Relaxed structures from a DFT study of gaseous MnCpF; name: (cyclopentadienyl)fluoromanganese

They can include metastable forms and fragments. An ion may have rearranged or come apart. Learned potentials proposed many of the starting structures.

The neutral form of MnCpF (5 C, 1 F, 5 H and 1 Mn atoms, sextet), relaxed in ωB97X-D3(BJ):
12
pbc="F F F"
Mn 0.017 1.525 -0.011
C -1.185 -0.465 0.263
C -0.123 -0.472 1.205
C 1.1 -0.492 0.486
C 0.795 -0.497 -0.9
C -0.618 -0.481 -1.038
H -2.24 -0.465 0.496
H -0.228 -0.477 2.281
H 2.091 -0.514 0.918
H 1.512 -0.524 -1.709
H -1.165 -0.494 -1.969
F 0.044 3.354 -0.022

The cation of MnCpF (5 C, 1 F, 5 H and 1 Mn atoms, charge +1, quintet), relaxed in ωB97X-D3(BJ):
12
pbc="F F F"
Mn 0.057 1.473 0.19
C -1.172 -0.458 0.305
C -0.135 -0.576 1.223
C 1.138 -0.546 0.499
C 0.869 -0.395 -0.849
C -0.572 -0.286 -0.99
H -2.232 -0.447 0.515
H -0.237 -0.687 2.295
H 2.116 -0.63 0.957
H 1.584 -0.329 -1.657
H -1.103 -0.125 -1.919
F -0.313 3.005 -0.571

The anion of MnCpF (5 C, 1 F, 5 H and 1 Mn atoms, charge -1, septet), relaxed in ωB97X-D3(BJ):
12
pbc="F F F"
Mn 0.038 1.818 -0.389
C -1.169 -0.396 0.057
C -0.202 -0.169 1.067
C 1.079 -0.358 0.493
C 0.898 -0.738 -0.863
C -0.482 -0.762 -1.131
H -2.243 -0.324 0.18
H -0.403 0.156 2.078
H 2.026 -0.25 1.006
H 1.687 -0.927 -1.579
H -0.941 -0.971 -2.089
F -0.29 2.921 1.17
